Relaxed surfaces of Sc3C2 (P3m1)

Miller indices refer to the conventional cell with roughly a = 6.7 Å, c = 8.2 Å. A slab's termination, or an adsorbate's site, needn't be the most stable one. Unless it was free, the lattice is the bulk crystal's, which may come from another functional.

A (0001) slab (16 C and 24 Sc atoms, net moment 4.2 μB), relaxed in r2SCAN with the first 13 atoms held:
40
Lattice="6.7541 0 0 -3.3771 5.8492 0 0 0 29.6433" pbc="T T F"
C 1.71 0.988 12.862
C 5.044 0.988 12.862
C 3.377 3.874 12.862
C 0 3.899 12.995
Sc 3.377 1.95 13.926
Sc 0 1.832 14.052
Sc -1.791 4.933 14.052
Sc 1.791 4.933 14.052
C 0 0 15.591
Sc 1.507 0.87 16.999
Sc 5.247 0.87 16.999
Sc 3.377 4.109 16.999
Sc 0 3.899 17.178
C 0 0 7.735
Sc 1.493 0.862 8.838
Sc 5.261 0.862 8.838
Sc 3.377 4.126 8.838
Sc 0 3.899 9.065
C 0 2.003 10.097
C -1.642 4.848 10.097
C 1.642 4.848 10.097
Sc 0 0 11.463
Sc -1.581 2.987 11.608
Sc 1.581 2.987 11.608
Sc 0 5.725 11.608
C 0 1.967 18.291
C -1.674 4.866 18.291
C 1.674 4.866 18.291
Sc 0 0 19.637
Sc -1.61 2.97 19.691
Sc 1.61 2.97 19.691
Sc 0 5.758 19.691
C 1.694 0.978 21.12
C 5.06 0.978 21.12
C 3.377 3.893 21.12
C 0 3.899 21.172
Sc 0 1.911 22.143
Sc 3.377 1.95 22.078
Sc -1.722 4.894 22.143
Sc 1.722 4.894 22.143

A (11-20) slab (32 C and 48 Sc atoms, net moment 4 μB), relaxed in r2SCAN:
80
Lattice="8.1412 0 0 0 11.6984 0 0 0 28.452" pbc="T T F"
Sc 1.345 10.764 7.637
C 2.381 0.757 7.737
Sc 6.695 0.751 7.714
Sc 4.371 8.963 7.685
C 5.584 10.679 7.727
Sc 4.048 0.113 9.018
C 2.673 9.603 9.04
Sc 1.383 1.763 9.182
C 5.67 2.003 9.183
Sc 6.597 3.85 9.246
C 5.44 7.797 9.242
Sc 1.553 7.83 9.283
Sc 6.682 9.84 9.348
C 8.123 11.615 9.257
Sc 4.17 6.056 9.382
Sc 1.516 10.854 10.612
C 5.436 4.86 10.704
Sc 6.668 0.885 10.81
C 2.633 6.819 10.779
Sc 4.158 8.788 10.813
C 2.709 1.042 10.873
Sc 4.213 2.837 10.93
Sc 6.606 6.818 10.994
C 5.419 10.699 10.991
Sc 1.414 4.953 11.087
Sc 4.164 0.108 12.498
Sc 1.614 1.961 12.526
C 5.553 1.974 12.535
C 2.656 3.904 12.538
Sc 6.632 4.011 12.529
C 0.017 5.864 12.518
Sc 4.04 5.859 12.614
Sc 1.404 7.622 12.552
C 5.427 7.819 12.559
Sc 6.51 9.757 12.601
Sc 4.159 2.88 14.121
Sc 1.425 4.98 14.088
Sc 6.624 6.776 14.15
C 2.63 0.994 14.241
C 5.433 4.877 14.18
C 2.63 6.843 14.211
Sc 6.624 0.927 14.302
Sc 4.159 8.729 14.331
C 5.433 10.726 14.272
Sc 1.425 10.83 14.364
Sc 4.04 0.01 15.838
C 0.017 0.014 15.934
Sc 1.404 1.773 15.9
C 5.427 1.97 15.893
Sc 6.51 3.907 15.851
Sc 1.614 7.81 15.926
C 5.553 7.824 15.917
C 2.656 9.753 15.914
Sc 6.632 9.861 15.923
Sc 4.164 5.957 15.954
Sc 1.414 10.802 17.365
Sc 6.606 0.969 17.458
C 5.419 4.85 17.461
Sc 4.213 8.686 17.522
Sc 4.158 2.939 17.639
Sc 6.668 6.734 17.642
C 2.709 6.892 17.579
C 2.633 0.969 17.673
C 5.436 10.709 17.748
Sc 1.516 5.004 17.84
Sc 4.17 0.207 19.07
Sc 6.682 3.99 19.104
C 5.44 1.948 19.21
Sc 1.553 1.981 19.169
C 8.123 5.766 19.195
Sc 6.597 9.699 19.206
Sc 1.383 7.612 19.27
C 5.67 7.853 19.269
C 2.673 3.754 19.412
Sc 4.048 5.962 19.434
C 5.584 4.83 20.725
C 2.381 6.606 20.715
Sc 6.695 6.601 20.738
Sc 4.371 3.114 20.767
Sc 1.345 4.915 20.815

A (10-11) slab (24 C and 36 Sc atoms, net moment 6 μB), relaxed in r2SCAN with the first 20 atoms held:
60
Lattice="6.7541 0 0 3.3771 10.0246 0 0 0 27.0726" pbc="T T F"
Sc 1.791 1.437 12.2
Sc 4.963 1.437 12.2
C 3.377 6.502 12.293
C 3.377 3.221 12.354
Sc 4.967 8.337 12.358
Sc 8.541 8.337 12.358
C 6.754 9.877 12.366
C 3.377 10 12.423
Sc 1.87 4.872 12.469
Sc 4.884 4.872 12.469
Sc 6.754 9.618 14.55
Sc 3.377 3.349 14.589
C 1.676 4.783 14.685
C 5.078 4.783 14.685
Sc 3.377 6.495 14.706
C 5.087 8.192 14.71
C 8.421 8.192 14.71
Sc 3.377 9.652 14.719
Sc 6.754 3.372 14.864
Sc 6.754 6.53 14.872
Sc 5.208 4.751 7.467
Sc 8.3 4.751 7.467
C 6.754 3.201 7.614
C 6.754 9.918 7.644
Sc 1.84 1.67 7.716
Sc 4.915 1.67 7.716
C 6.754 6.498 7.698
Sc 5.282 8.257 7.72
Sc 8.226 8.257 7.72
C 3.377 3.419 7.768
Sc 6.754 2.996 9.792
Sc 6.754 6.714 9.875
C 5.049 8.175 9.939
C 8.459 8.175 9.939
C 1.665 1.577 9.97
C 5.089 1.577 9.97
Sc 3.377 3.048 10.002
Sc 6.754 9.875 9.976
Sc 3.377 6.764 10.096
Sc 3.377 9.921 10.094
C 6.754 3.077 17.017
Sc 4.962 8.049 16.964
Sc 8.546 8.049 16.964
Sc 5.15 4.914 17.079
Sc 8.359 4.914 17.079
C 3.377 6.476 17.12
Sc 1.517 1.463 17.205
Sc 5.237 1.463 17.205
C 6.754 6.567 17.18
C 3.377 9.845 17.151
Sc 3.377 6.145 19.303
Sc 6.754 0.048 19.382
C 1.731 1.423 19.395
C 5.023 1.423 19.395
Sc 6.754 3.161 19.354
C 1.704 4.747 19.355
C 5.05 4.747 19.355
Sc 6.754 6.166 19.368
Sc 3.377 0.129 19.63
Sc 3.377 3.16 19.624

A (10-12) slab (32 C and 48 Sc atoms, net moment 4.7 μB), relaxed in r2SCAN with the first 35 atoms held:
80
Lattice="6.7541 0 0 0 14.2525 0 0 0 29.2961" pbc="T T F"
Sc 0 5.291 11.823
C 3.377 12.581 11.826
Sc 1.787 0.036 12.499
Sc 4.967 0.036 12.499
Sc 3.377 8.843 12.941
C 0 1.486 13.02
C 3.377 1.583 13.115
Sc 0 8.773 13.207
Sc 1.586 3.035 13.392
Sc 5.168 3.035 13.392
C 1.676 10.163 13.509
C 5.078 10.163 13.509
C 0 4.666 14.132
Sc 3.377 11.77 14.099
Sc 0 11.748 14.268
C 1.667 13.369 14.669
C 5.087 13.369 14.669
Sc 1.507 6.185 14.791
Sc 5.247 6.185 14.791
Sc 0 0.514 14.993
Sc 3.377 0.49 15.164
C 0 7.779 15.168
Sc 1.59 9.488 15.841
Sc 5.164 9.488 15.841
Sc 0 4.042 16.282
C 3.377 10.937 16.361
Sc 3.377 3.972 16.548
C 0 11.035 16.457
Sc 1.791 12.487 16.733
Sc 4.963 12.487 16.733
C 1.701 5.361 16.85
C 5.053 5.361 16.85
Sc 0 6.969 17.441
C 3.377 14.118 17.473
Sc 3.377 6.947 17.609
C 0 0.348 7.666
Sc 1.467 1.711 8.071
Sc 5.287 1.711 8.071
C 0 3.31 8.646
Sc 1.538 4.841 9.258
Sc 5.217 4.841 9.258
Sc 0 13.717 9.515
C 3.377 6.304 9.685
C 0 6.492 9.906
Sc 3.377 13.642 9.874
Sc 1.838 7.799 10.045
Sc 4.916 7.799 10.045
C 1.742 0.739 10.18
C 5.012 0.739 10.18
Sc 0 2.322 10.753
C 3.377 9.403 10.822
Sc 3.377 2.31 10.913
C 1.719 3.946 11.336
C 5.035 3.946 11.336
Sc 1.885 10.958 11.46
Sc 4.869 10.958 11.46
Sc 3.377 5.344 11.679
Sc 1.839 1.387 18.079
Sc 4.915 1.387 18.079
C 1.689 8.608 18.137
C 5.065 8.608 18.137
Sc 3.377 10.016 18.335
Sc 0 10.048 18.416
C 3.377 2.999 18.504
Sc 1.758 4.614 19.131
Sc 4.996 4.614 19.131
Sc 3.377 13.547 19.643
C 0 6.201 19.785
C 3.377 6.23 19.833
Sc 0 13.525 19.906
C 1.643 0.615 20.132
C 5.111 0.615 20.132
Sc 1.654 7.583 20.062
Sc 5.1 7.583 20.062
Sc 3.377 2.215 20.684
Sc 0 2.136 20.863
C 1.678 3.769 21.253
C 5.076 3.769 21.253
Sc 0 5.047 21.677
Sc 3.377 5.016 21.738
